Relaxed structures from a DFT study of interstitial H near the interface of amorphous Al2O3 on amorphous InGa3Zn2O8

They can include metastable forms and reference structures, such as a clean host or a free molecule. Learned potentials proposed many of the starting structures, and made any amorphous part.

A periodic cell (Al52Ga30HIn10O158Zn20, charge +1), relaxed in HSE06:
271
Lattice="11 0 0 0 11 0 0 0 25.3497" pbc="T T T"
O 7.866 9.36 0.233
Ga 8.318 3.908 0.288
O 0.252 9.861 0.29
In 2.466 3.861 0.49
O 5.527 7.137 0.569
Zn 3.549 0.65 0.683
Zn 7.575 0.321 0.751
Ga 5.499 5.209 0.972
Ga 3.412 7.304 0.993
Ga 9.57 9.06 0.955
O 3.647 5.436 1.145
O 5.793 3.179 1.219
O 8.92 5.454 1.205
In 10.955 6.149 1.231
O 1.495 7.68 1.162
O 2.959 2.254 1.702
O 8.923 2.812 1.651
Zn 10.872 2.813 1.736
O 3.26 10.073 1.738
O 0.318 0.93 1.784
Zn 1.41 9.681 1.903
O 6.272 0.342 2.204
O 8.964 10.518 2.161
O 0.754 4.431 2.323
O 9.862 7.77 2.336
Ga 6.03 2.08 2.635
O 5.963 5.527 2.786
Zn 8.281 6.418 2.797
O 3.925 7.787 2.755
O 7.199 8.008 3.01
Ga 10.262 0.335 3.196
Zn 8.636 3.683 3.31
Ga 5.595 7.289 3.38
Ga 2.822 1.987 3.487
Ga 3.832 9.841 3.452
In 7.266 9.996 3.488
O 0.364 9.798 3.613
O 4.642 2.53 3.87
Zn 4.769 4.565 3.92
O 0.93 6.694 3.864
O 7.255 2.436 3.968
Ga 10.697 8.044 3.974
O 2.864 0.318 4.144
Ga 1.256 4.79 4.074
O 9.997 1.823 4.305
O 8.662 5.25 4.33
Zn 2.775 7.111 4.296
O 5.402 9.703 4.382
O 1.753 2.937 4.587
O 3.092 5.197 4.661
O 8.636 10.659 4.937
O 2.946 8.881 5.021
Zn 1.595 10.306 5.133
Ga 8.297 1.505 5.226
O 5.15 7.199 5.187
Ga 5.486 2.442 5.57
O 5.899 4.252 5.627
O 10.01 7.999 5.642
O 0.511 4.687 5.815
Zn 10.685 2.9 5.889
Ga 4.592 8.829 5.984
O 6.634 1.122 6.109
In 7.793 4.978 6.237
Zn 4.795 5.829 6.436
O 8.734 2.85 6.509
In 2.426 3.851 6.526
Zn 10.742 6.322 6.599
O 4.046 2.44 6.738
In 9.115 9.567 6.711
O 0.569 10.289 6.707
O 4.528 10.426 6.987
O 7.095 9.166 7.232
Ga 6.296 10.802 7.394
O 0.954 2.467 7.457
O 9.185 5.715 7.486
O 1.313 7.068 7.485
O 3.597 5.083 7.738
O 6.306 5.995 7.669
Zn 1.492 0.593 7.782
O 4.215 8.04 7.793
Ga 0.849 8.755 7.802
O 8.866 0.257 8.088
Ga 4.442 1.925 8.448
In 8.045 2.209 8.492
O 10.108 8.861 8.491
O 6.125 1.17 8.693
Zn 2.871 6.697 8.688
Ga 3.859 9.784 8.671
In 6.178 7.821 8.778
O 3.154 0.739 8.89
O 2.034 9.536 8.918
Ga 5.476 4.827 8.976
O 7.141 3.985 9.097
Ga 0.381 2.746 9.23
Zn 8.8 5.117 9.255
O 9.657 3.212 9.53
O 5.489 9.71 9.613
O 0.265 0.88 9.714
O 4.501 3.304 9.652
O 1.62 3.973 9.83
Ga 9.606 10.94 9.79
Ga 9.49 7.922 9.935
O 4.878 6.297 9.971
O 7.774 7.332 9.988
Zn 1.938 0.066 10.376
O 10.062 6.249 10.377
Zn 6.304 0.247 10.561
O 8.226 1.01 10.566
O 2.122 6.939 10.625
Ga 3.091 3.371 10.821
O 9.796 9.486 11.003
In 0.754 5.435 11.159
O 3.002 9.817 11.34
O 2.458 1.783 11.525
In 9.149 2.598 11.66
Zn 7.851 6.318 11.745
Ga 4.453 6.374 11.765
Ga 2.215 8.3 11.896
O 10.994 3.556 11.979
O 3.566 4.683 12.04
O 5.343 1.041 12.059
O 8.226 4.462 12.149
O 6.09 6.912 12.424
Zn 3.704 0.175 12.521
O 10.321 1.123 12.836
Ga 1.102 1.581 12.814
Ga 9.872 9.107 12.854
O 3.507 7.474 12.976
O 8.52 7.844 12.981
O 0.653 8.343 12.996
O 0.646 5.665 13.278
Ga 6.204 1.886 13.402
O 2.001 0.103 13.508
Ga 6.76 8.256 13.531
O 8.047 2.127 13.615
O 6.011 3.691 13.68
Al 0.092 4.071 13.69
Al 7.848 4.092 13.832
Zn 4.134 4.16 13.77
O 6.581 10.046 13.772
O 1.328 2.877 14.065
Al 0.734 7.074 14.273
O 9.738 10.047 14.43
Ga 9.474 0.966 14.578
O 9.578 4.039 14.582
O 7.535 5.604 14.809
Al 3.762 7.506 14.807
O 4.236 5.724 15.026
O 5.543 1.383 15.11
O 5.802 7.627 15.09
O 3.402 9.307 15.082
Al 2.056 10.502 15.13
O 2.121 6.8 15.27
O 10.373 7.319 15.331
Al 6.507 10.867 15.297
O 3.333 3.452 15.503
Al 5.908 5.808 15.618
Al 8.814 6.529 15.709
Al 1.509 2.53 15.834
O 8.096 0.395 15.897
O 10.596 1.914 15.89
Al 2.583 5.14 15.889
Al 9.995 9.034 15.941
O 2.359 0.98 16.034
O 0.734 9.689 16.016
O 0.889 4.295 16.096
O 8.306 8.242 16.073
Al 4.843 2.725 16.156
Al 9.934 3.598 16.364
O 5.885 4.147 16.472
O 5.782 9.837 16.502
Al 6.629 8.243 16.699
Al 4.12 9.378 16.713
O 8.209 2.903 16.905
O 9.105 5.218 16.904
O 4.137 7.673 17.025
O 6.776 6.391 17.17
Al 7.435 4.451 17.288
Al 8.069 1.25 17.447
O 2.712 5.318 17.632
O 2.993 10.233 17.641
O 4.413 1.999 17.662
Al 1.243 9.661 17.734
O 1.647 2.543 17.791
Al 2.796 1.06 17.908
O 10.264 9.151 18.041
Al 2.967 6.992 18.148
O 10.43 3.496 18.202
O 1.514 7.997 18.195
O 6.636 0.686 18.327
Al 1.266 4.347 18.252
O 6.906 8.583 18.431
O 9.451 0.832 18.465
Al 0.026 1.809 18.515
O 0.988 0.203 18.584
O 0.251 5.79 18.592
Al 9.597 5.096 18.884
Al 7.353 6.913 18.878
Al 10.844 7.507 18.851
O 7.698 4.747 19.02
O 9.093 6.905 19.018
Al 5.234 1.627 19.212
Al 6.46 10.124 19.345
Al 9.531 10.262 19.322
O 3.516 0.98 19.655
O 4.835 9.383 19.698
O 3.56 6.777 19.784
O 1.906 4.21 20.064
O 6.107 6.416 20.069
O 0.525 1.872 20.234
O 6.011 3.016 20.184
O 8.025 10.06 20.207
Al 6.552 4.72 20.426
Al 1.039 0.146 20.471
O 5.818 0.54 20.618
O 9.886 4.807 20.625
O 0.209 7.7 20.579
Al 4.993 7.819 20.625
O 2.215 9.777 20.607
Al 3.877 10.534 20.663
Al 2.888 5.496 20.798
O 10.489 10.338 20.763
Al 1.264 3.034 21.254
Al 10.958 6.096 21.359
Al 6.636 1.885 21.514
Al 1.785 8.202 21.517
O 4.191 4.738 21.71
O 6.316 8.531 21.651
O 1.696 6.281 21.824
O 3.649 8.112 21.896
Al 7.658 9.558 21.874
O 8.333 2.333 22.013
O 7.387 4.858 22.02
Al 9.172 4.163 22.177
O 1.048 0.368 22.272
O 2.643 2.438 22.296
O 0.137 3.683 22.422
O 3.982 10.936 22.484
H 4.639 5.743 22.645
Al 10.672 10.176 22.585
Al 4.094 3.328 22.735
O 9.851 6.107 22.716
O 9.149 9.062 22.711
O 7.157 0.076 22.854
O 5.641 2.464 22.865
Al 2.505 0.788 23.049
O 0.867 8.816 23.035
O 5.144 6.364 23.287
Al 8.482 1.302 23.472
Al 6.793 5.709 23.451
Al 4.295 7.961 23.49
Al 5.443 10.822 23.532
Al 9.311 7.502 23.561
O 9.991 0.446 23.894
O 9.264 3.88 24.044
Al 0.032 3.885 24.133
O 7.642 7.117 24.059
O 5.459 9.146 24.147
O 4.053 3.446 24.486
O 2.953 7.968 24.614
O 2.109 0.515 24.703
Al 5.728 2.574 24.794
O 6.653 4.579 24.838
Al 1.105 8.364 24.778
O 5.134 0.852 24.916
O 7.554 1.887 24.871
O 0.955 5.1 24.987
O 10.322 7.679 24.999
O 0.503 2.542 25.149
Al 6.652 8.208 25.094
Al 0.404 0.711 25.258

A periodic cell (Al52Ga30HIn10O158Zn20, charge +1), relaxed in HSE06:
271
Lattice="11 0 0 0 11 0 0 0 25.3497" pbc="T T T"
Ga 8.387 3.929 0.221
O 7.91 9.409 0.232
O 0.286 9.901 0.269
In 2.529 3.915 0.395
Zn 3.57 0.689 0.684
O 5.621 7.194 0.654
Zn 7.65 0.383 0.753
Ga 9.61 9.094 0.935
Ga 5.562 5.256 1
Ga 3.459 7.37 0.982
O 3.702 5.496 1.056
O 8.944 5.488 1.139
O 1.533 7.72 1.147
O 5.783 3.234 1.192
In 10.985 6.195 1.235
O 8.991 2.842 1.589
O 0.355 0.992 1.736
O 2.98 2.331 1.658
Zn 10.946 2.879 1.657
O 3.293 10.105 1.725
Zn 1.44 9.714 1.886
O 9.003 10.565 2.149
O 6.305 0.387 2.171
O 0.756 4.489 2.325
O 9.886 7.803 2.323
Ga 6.045 2.125 2.607
O 5.987 5.553 2.812
Zn 8.307 6.422 2.773
O 3.948 7.817 2.752
O 7.251 8.027 3.05
Ga 10.305 0.402 3.155
Zn 8.715 3.662 3.283
Ga 2.834 2.042 3.448
Ga 5.625 7.333 3.372
Ga 3.85 9.883 3.446
In 7.292 10.032 3.464
O 0.384 9.85 3.591
O 4.656 2.561 3.848
O 7.286 2.463 3.924
Zn 4.781 4.602 3.938
O 0.945 6.741 3.864
Ga 10.713 8.094 3.965
O 2.869 0.368 4.104
Ga 1.263 4.83 4.071
O 10.002 1.866 4.281
O 8.69 5.243 4.295
Zn 2.793 7.15 4.289
O 5.426 9.732 4.362
O 1.767 2.975 4.564
O 3.098 5.235 4.655
O 8.635 10.689 4.938
O 2.965 8.928 5.002
Zn 1.615 10.356 5.121
Ga 8.293 1.528 5.207
O 5.157 7.223 5.178
Ga 5.463 2.457 5.566
O 5.897 4.262 5.629
O 10.021 8.031 5.63
O 0.514 4.711 5.807
Zn 10.677 2.932 5.888
Ga 4.61 8.853 5.973
O 6.624 1.147 6.086
In 7.799 4.985 6.2
Zn 4.792 5.867 6.443
O 8.731 2.863 6.496
In 2.421 3.873 6.522
Zn 10.742 6.347 6.591
O 4.03 2.449 6.732
In 9.105 9.582 6.7
O 0.589 10.31 6.696
O 4.53 10.446 6.977
O 7.084 9.18 7.219
Ga 6.3 10.824 7.378
O 0.946 2.488 7.45
O 9.179 5.725 7.46
O 1.31 7.086 7.482
O 3.593 5.1 7.732
O 6.306 6.004 7.668
Zn 1.488 0.615 7.784
O 4.218 8.051 7.777
Ga 0.851 8.777 7.794
O 8.856 0.269 8.075
Ga 4.435 1.934 8.444
In 8.04 2.221 8.488
O 10.105 8.882 8.484
O 6.12 1.181 8.683
Zn 2.864 6.71 8.697
Ga 3.858 9.792 8.658
In 6.173 7.828 8.779
O 3.149 0.745 8.889
O 2.04 9.533 8.922
Ga 5.469 4.836 8.974
O 7.133 3.992 9.099
Ga 0.371 2.75 9.23
Zn 8.787 5.132 9.235
O 9.647 3.218 9.524
O 4.489 3.31 9.648
O 5.48 9.714 9.61
O 0.262 0.879 9.696
O 1.615 3.965 9.838
Ga 9.602 10.936 9.775
Ga 9.493 7.923 9.925
O 4.863 6.304 9.968
O 7.777 7.32 9.973
Zn 1.935 0.063 10.379
O 10.07 6.247 10.352
Zn 6.292 0.249 10.56
O 8.22 1.004 10.555
O 2.118 6.93 10.635
Ga 3.085 3.359 10.83
O 9.795 9.483 10.994
In 0.744 5.425 11.163
O 2.983 9.812 11.358
O 2.446 1.774 11.54
In 9.133 2.585 11.662
Zn 7.843 6.309 11.746
Ga 4.44 6.367 11.768
Ga 2.207 8.289 11.913
O 10.977 3.539 11.977
O 3.562 4.67 12.046
O 5.33 1.024 12.068
O 8.223 4.453 12.16
O 6.081 6.903 12.416
Zn 3.691 0.156 12.548
O 10.308 1.107 12.84
Ga 1.091 1.567 12.833
Ga 9.861 9.094 12.845
O 3.499 7.461 12.988
O 8.504 7.84 12.963
O 0.638 8.321 13.003
O 0.62 5.641 13.279
Ga 6.195 1.86 13.416
O 1.982 0.089 13.532
Ga 6.747 8.237 13.541
O 8.038 2.107 13.621
O 6.003 3.667 13.686
Al 0.055 4.051 13.688
Zn 4.13 4.141 13.777
Al 7.833 4.08 13.841
O 6.569 10.028 13.788
O 1.291 2.867 14.088
Al 0.714 7.046 14.277
O 9.729 10.023 14.427
Ga 9.457 0.944 14.583
O 9.558 4.024 14.61
O 7.519 5.593 14.806
Al 3.751 7.487 14.828
O 4.226 5.701 15.032
O 5.531 1.355 15.121
O 5.792 7.607 15.095
O 3.378 9.293 15.088
Al 2.021 10.474 15.155
O 2.104 6.769 15.267
O 10.349 7.276 15.331
Al 6.495 10.84 15.318
O 3.319 3.424 15.505
Al 5.899 5.782 15.628
Al 8.792 6.488 15.743
O 8.09 0.366 15.908
O 10.562 1.895 15.901
Al 1.472 2.506 15.856
Al 2.581 5.116 15.892
Al 9.976 8.992 15.924
O 0.698 9.653 16.048
O 2.319 0.954 16.053
O 0.885 4.27 16.148
O 8.299 8.214 16.09
Al 4.823 2.694 16.168
Al 9.885 3.565 16.4
O 5.861 4.119 16.486
O 5.767 9.805 16.52
Al 6.62 8.211 16.721
Al 4.098 9.361 16.718
O 9.053 5.177 16.943
O 8.169 2.868 16.951
O 4.106 7.652 17.003
O 6.749 6.369 17.174
Al 7.386 4.411 17.355
Al 8.068 1.209 17.467
O 2.714 5.307 17.632
O 2.954 10.192 17.649
O 4.391 1.942 17.663
O 1.624 2.515 17.817
Al 1.195 9.615 17.779
Al 2.763 1.019 17.921
Al 2.951 6.98 18.145
O 10.273 9.103 18.128
O 10.387 3.451 18.227
Al 1.252 4.335 18.218
O 1.489 7.954 18.242
O 6.632 0.628 18.323
O 6.922 8.537 18.448
O 9.439 0.794 18.505
O 0.976 0.189 18.609
Al 0.009 1.791 18.561
O 0.21 5.731 18.59
Al 9.561 5.054 18.948
Al 7.342 6.837 18.911
Al 10.838 7.432 18.949
O 7.587 4.772 19.081
O 9.08 6.858 19.083
Al 5.223 1.56 19.204
Al 6.471 10.08 19.334
Al 9.525 10.219 19.359
O 3.505 0.928 19.669
O 4.847 9.354 19.686
O 3.567 6.803 19.774
O 1.963 4.231 20.029
O 6.032 2.922 20.141
O 6.07 6.453 20.098
O 8.016 10.006 20.24
O 0.54 1.871 20.278
Al 1.052 0.127 20.487
Al 6.256 4.707 20.497
O 5.822 0.469 20.614
Al 4.989 7.82 20.628
O 2.197 9.738 20.607
O 9.861 4.707 20.678
O 0.265 7.494 20.675
Al 3.87 10.473 20.671
Al 3.004 5.476 20.767
O 10.504 10.308 20.788
Al 1.383 3.039 21.212
O 4.445 4.629 21.417
Al 6.673 1.815 21.461
Al 0.12 5.828 21.521
Al 1.801 8.135 21.524
O 6.271 8.51 21.765
O 1.888 6.236 21.901
O 3.666 8.175 21.877
Al 7.645 9.538 21.912
O 8.335 2.357 21.971
O 7.269 4.888 22.033
Al 8.966 4.204 22.137
O 2.754 2.407 22.228
O 1.077 0.362 22.288
O 0.5 3.984 22.381
O 4.008 10.903 22.496
Al 4.209 3.322 22.587
Al 10.691 10.162 22.597
O 9.159 9.059 22.726
O 7.194 0.11 22.843
O 5.698 2.411 22.828
O 9.855 6.042 22.767
Al 2.551 0.789 23.033
O 0.886 8.803 23.034
O 5.068 6.431 23.439
Al 8.522 1.365 23.456
Al 6.741 5.777 23.451
Al 4.33 8.13 23.457
Al 5.48 10.912 23.538
Al 9.339 7.488 23.55
H 4.407 5.763 23.666
O 10.014 0.481 23.883
O 9.326 3.78 23.934
O 7.638 7.16 24.035
Al 0.096 3.974 24.055
O 5.498 9.244 24.207
O 4.13 3.636 24.329
O 3.006 8.056 24.611
O 2.148 0.556 24.692
Al 5.765 2.655 24.755
O 6.697 4.611 24.812
Al 1.138 8.396 24.773
O 5.116 0.96 24.897
O 7.575 1.937 24.854
O 0.976 5.163 24.995
O 10.346 7.707 24.992
O 0.568 2.603 25.061
Al 6.69 8.261 25.112
Al 0.44 0.76 25.215

A periodic cell (Al52Ga30HIn10O158Zn20, net moment 1 μB), relaxed in HSE06:
271
Lattice="11 0 0 0 11 0 0 0 25.3497" pbc="T T T"
Ga 8.353 3.932 0.227
O 7.854 9.354 0.222
O 0.269 9.895 0.271
In 2.509 3.891 0.411
Zn 7.502 0.294 0.693
Zn 3.581 0.685 0.669
O 5.594 7.173 0.696
Ga 5.527 5.221 0.948
Ga 9.572 9.081 0.926
Ga 3.428 7.321 0.985
O 3.67 5.455 1.129
O 5.798 3.177 1.2
O 8.934 5.486 1.153
In 10.962 6.186 1.239
O 1.501 7.712 1.175
O 8.969 2.855 1.603
O 0.327 0.985 1.732
O 2.956 2.297 1.679
Zn 10.916 2.872 1.66
O 3.271 10.123 1.744
Zn 1.429 9.692 1.885
O 8.966 10.532 2.143
O 6.27 0.347 2.202
O 0.732 4.476 2.34
O 9.864 7.795 2.326
Ga 6.041 2.093 2.62
O 5.974 5.511 2.784
Zn 8.289 6.41 2.773
O 3.919 7.815 2.75
Ga 10.275 0.379 3.131
O 7.231 7.999 3.091
Zn 8.67 3.671 3.281
Ga 5.599 7.286 3.321
Ga 2.819 2.017 3.462
Ga 3.839 9.879 3.455
In 7.278 10.002 3.477
O 0.364 9.837 3.589
O 7.273 2.441 3.948
O 4.646 2.541 3.86
Zn 4.765 4.576 3.91
O 0.937 6.729 3.886
Ga 10.7 8.08 3.961
O 2.86 0.356 4.143
Ga 1.251 4.819 4.076
O 9.996 1.826 4.286
O 8.678 5.236 4.311
Zn 2.791 7.135 4.294
O 5.407 9.746 4.387
O 1.751 2.956 4.578
O 3.091 5.21 4.664
O 2.943 8.915 5.014
O 8.611 10.665 4.958
O 5.123 7.211 5.147
Zn 1.586 10.335 5.117
Ga 8.298 1.51 5.217
Ga 5.473 2.452 5.565
O 5.895 4.258 5.624
O 10.021 8.021 5.635
O 0.512 4.697 5.818
Zn 10.693 2.906 5.867
Ga 4.597 8.842 5.963
O 6.632 1.152 6.119
In 7.798 4.971 6.214
Zn 4.795 5.859 6.421
O 8.747 2.846 6.505
In 2.43 3.864 6.516
Zn 10.738 6.336 6.589
O 4.038 2.443 6.738
In 9.109 9.57 6.713
O 0.576 10.295 6.706
O 4.53 10.431 6.985
O 7.089 9.173 7.237
Ga 6.297 10.813 7.382
O 0.953 2.477 7.454
O 9.18 5.715 7.472
O 1.318 7.064 7.481
O 3.611 5.087 7.736
O 6.301 6.007 7.658
Zn 1.491 0.603 7.773
O 4.215 8.038 7.777
Ga 0.851 8.754 7.79
O 8.861 0.256 8.101
Ga 4.435 1.92 8.447
In 8.04 2.212 8.494
O 10.108 8.84 8.477
O 6.117 1.165 8.699
Zn 2.862 6.695 8.704
Ga 3.858 9.775 8.66
In 6.171 7.821 8.778
O 3.146 0.73 8.88
O 2.038 9.515 8.92
Ga 5.446 4.83 8.951
O 7.12 3.987 9.065
Ga 0.369 2.743 9.224
Zn 8.779 5.126 9.244
O 9.65 3.218 9.543
O 5.475 9.7 9.624
O 0.259 0.877 9.709
O 4.482 3.298 9.651
Ga 9.594 10.951 9.807
O 1.6 3.956 9.861
Ga 9.492 7.912 9.928
O 4.86 6.295 9.969
O 7.774 7.316 9.976
Zn 1.933 0.046 10.367
O 10.056 6.238 10.381
Zn 6.29 0.245 10.565
O 8.216 1.02 10.576
O 2.103 6.908 10.642
Ga 3.08 3.349 10.835
O 9.789 9.479 10.995
In 0.722 5.403 11.204
O 2.984 9.797 11.347
O 2.448 1.749 11.52
In 9.158 2.604 11.688
Zn 7.84 6.314 11.749
Ga 4.441 6.362 11.77
Ga 2.201 8.277 11.905
O 3.573 4.66 12.048
O 5.331 1.019 12.075
O 10.979 3.554 12.066
O 8.191 4.453 12.149
O 6.078 6.912 12.42
Zn 3.689 0.146 12.538
O 10.306 1.071 12.823
Ga 1.085 1.536 12.807
Ga 9.861 9.102 12.851
O 3.5 7.463 12.986
O 8.504 7.847 12.969
O 0.634 8.324 12.999
O 0.668 5.647 13.308
Ga 6.204 1.854 13.419
O 1.987 0.061 13.523
Ga 6.748 8.243 13.548
O 8.046 2.104 13.623
O 6.007 3.661 13.703
Al 0.142 4.062 13.824
Zn 4.134 4.139 13.782
Al 7.836 4.09 13.84
O 6.578 10.035 13.796
O 1.367 2.805 14.05
Al 0.726 7.065 14.287
O 9.727 10.027 14.436
Ga 9.46 0.947 14.581
O 9.545 4.027 14.602
O 7.517 5.608 14.803
Al 3.763 7.502 14.826
O 4.226 5.711 15.028
O 5.54 1.36 15.127
O 5.793 7.617 15.103
O 3.407 9.302 15.099
Al 2.047 10.478 15.157
O 2.116 6.812 15.282
O 10.354 7.289 15.333
Al 6.502 10.843 15.329
O 3.329 3.438 15.517
Al 5.9 5.799 15.634
Al 8.793 6.501 15.739
Al 1.508 2.519 15.825
O 8.093 0.381 15.917
O 10.574 1.912 15.88
O 0.859 4.296 15.918
Al 2.562 5.135 15.87
Al 9.987 9.002 15.936
O 0.713 9.663 16.04
O 2.336 0.964 16.05
O 8.308 8.227 16.096
Al 4.838 2.708 16.168
Al 9.877 3.575 16.384
O 5.868 4.137 16.491
O 5.779 9.805 16.529
Al 6.638 8.221 16.745
Al 4.115 9.356 16.741
O 9.059 5.193 16.937
O 8.174 2.882 16.965
O 4.111 7.646 17.02
O 6.759 6.385 17.177
Al 7.392 4.431 17.361
Al 8.061 1.22 17.481
O 2.663 5.307 17.616
O 2.96 10.205 17.637
O 4.408 1.953 17.66
O 1.641 2.572 17.776
Al 1.209 9.634 17.77
Al 2.78 1.037 17.911
O 10.287 9.129 18.116
O 10.424 3.483 18.199
Al 2.942 6.979 18.151
O 1.491 7.97 18.234
O 6.637 0.62 18.337
Al 1.271 4.344 18.324
O 9.466 0.828 18.482
Al 0.028 1.815 18.534
O 6.941 8.547 18.47
O 0.996 0.222 18.584
O 0.214 5.746 18.586
Al 9.558 5.079 18.946
Al 7.35 6.846 18.935
Al 10.854 7.45 18.956
O 7.608 4.805 19.078
O 9.097 6.886 19.092
Al 5.242 1.567 19.205
Al 9.558 10.263 19.344
Al 6.476 10.07 19.392
O 4.817 9.366 19.649
O 3.5 0.952 19.657
O 3.542 6.805 19.781
O 6.086 2.916 20.108
O 1.955 4.256 20.069
O 6.058 6.457 20.088
O 0.571 1.903 20.249
O 8.063 10.095 20.227
Al 1.087 0.16 20.475
Al 6.243 4.708 20.514
O 5.799 0.478 20.631
Al 4.999 7.841 20.633
O 2.214 9.762 20.596
O 9.861 4.711 20.669
O 0.325 7.48 20.676
Al 3.893 10.503 20.67
Al 3.049 5.475 20.801
O 10.547 10.319 20.768
Al 1.394 3.037 21.251
O 4.493 4.587 21.325
Al 6.631 1.853 21.492
Al 0.117 5.816 21.522
Al 1.833 8.185 21.531
O 6.335 8.61 21.601
O 1.892 6.224 21.937
O 3.677 8.183 21.887
Al 7.699 9.582 21.887
O 8.322 2.346 21.985
O 7.282 4.883 22.024
Al 8.959 4.203 22.143
O 2.77 2.446 22.249
O 1.097 0.406 22.272
O 0.453 3.967 22.384
O 4.003 10.928 22.483
Al 10.717 10.183 22.587
Al 4.163 3.474 22.694
O 9.188 9.061 22.709
O 5.672 2.5 22.843
O 9.875 6.049 22.76
O 7.185 0.093 22.858
Al 2.572 0.828 23.038
H 2.69 5.053 22.967
O 0.907 8.831 23.033
Al 6.659 5.761 23.436
O 5.081 6.373 23.404
Al 8.511 1.347 23.461
Al 9.324 7.48 23.541
Al 4.292 7.895 23.485
Al 5.459 10.79 23.518
O 10.022 0.475 23.863
O 9.308 3.789 23.948
O 7.653 7.113 24.025
Al 0.071 3.965 24.069
O 5.454 9.13 24.139
O 4.105 3.444 24.468
O 2.954 8.002 24.63
O 2.147 0.555 24.69
Al 5.757 2.577 24.761
O 6.689 4.591 24.831
Al 1.121 8.389 24.779
O 5.181 0.841 24.904
O 7.575 1.901 24.863
O 0.95 5.149 25.013
O 10.334 7.708 24.984
O 0.549 2.593 25.067
Al 6.647 8.181 25.058
Al 0.435 0.751 25.216
